Relaxed point defects in Mn5B3 (I4/mcm)

Each is one defect in a periodic cell, named by the atoms that it adds and removes. Nearby atoms may have rearranged, and its site needn't be the most stable one. Unless it was free, the lattice is the bulk crystal's, which may come from another functional.

One B vacancy (B29Mn50, net moment 87.5 μB), relaxed in r2SCAN:
79
Lattice="8.0577 2.6859 -5.0516 -2.6859 8.0577 -5.0516 -2.6859 8.0577 5.0516" pbc="T T T"
Mn 3.609 9.824 -8.64
Mn 4.437 12.495 -8.644
Mn 6.296 7.127 -6.508
Mn 4.449 8.98 -6.505
Mn 1.754 9.826 -6.507
Mn 3.603 11.668 -6.503
Mn 5.367 5.368 -5.052
B 2.048 6.011 -5.052
B -0.632 7.421 -5.052
B 4.734 7.417 -5.052
Mn 2.682 8.061 -5.052
B 0.63 8.705 -5.052
B 6.024 8.685 -5.052
B 3.313 10.111 -5.052
Mn -0.035 10.778 -5.052
B 2.029 11.392 -5.052
Mn 2.688 13.438 -5.052
B 0.666 14.099 -5.052
B 3.331 15.483 -5.052
B 2.055 16.76 -5.052
Mn 4.444 3.608 -3.58
Mn 1.77 4.455 -3.584
Mn -1.754 6.297 -3.59
Mn 3.61 6.299 -3.593
Mn 0.924 7.136 -3.583
Mn 6.296 7.127 -3.595
Mn -0.929 8.978 -3.591
Mn 4.449 8.98 -3.598
Mn 1.754 9.826 -3.596
Mn -1.81 11.617 -3.551
Mn 3.603 11.668 -3.6
Mn 0.903 12.534 -3.614
Mn -0.894 14.34 -3.611
Mn 1.774 15.205 -3.591
B 2.678 2.695 -2.511
B 0.014 5.365 -2.508
B 5.364 5.371 -2.509
B -2.686 8.055 -2.514
B 2.688 8.056 -2.517
B -0.008 10.753 -2.541
B -2.672 13.422 -2.544
B 2.678 13.429 -2.543
B 0.002 16.114 -2.535
Mn 0.876 3.559 -1.5
Mn -0.915 7.125 -1.452
Mn 4.46 7.148 -1.46
Mn 0.923 8.981 -1.457
Mn -1.761 9.819 -1.452
Mn 3.609 9.824 -1.463
Mn -3.605 11.667 -1.456
Mn 1.758 11.665 -1.471
Mn -0.916 12.512 -1.467
Mn 4.437 12.495 -1.459
Mn 0.924 14.357 -1.458
Mn -1.762 15.193 -1.468
Mn 3.589 4.477 -1.437
Mn 1.792 6.282 -1.44
B 0.626 2.044 0
B -0.639 3.31 0
Mn 0.042 5.336 0
B 0.652 7.406 0
Mn -2.684 8.053 0
Mn 2.695 8.065 0
B -0.631 8.687 0
B -3.322 10.108 0
B 2.047 10.11 0
Mn 0 10.745 0
Mn 5.37 10.741 0
B -2.042 11.386 0
B 3.314 11.38 0
B 0.638 12.792 0
Mn -2.681 13.432 0
Mn -0.915 7.125 1.452
Mn 0.923 8.981 1.457
Mn -1.761 9.819 1.452
Mn -3.605 11.667 1.456
B -2.686 8.055 2.514
Mn -1.754 6.297 3.59
Mn -0.929 8.978 3.591
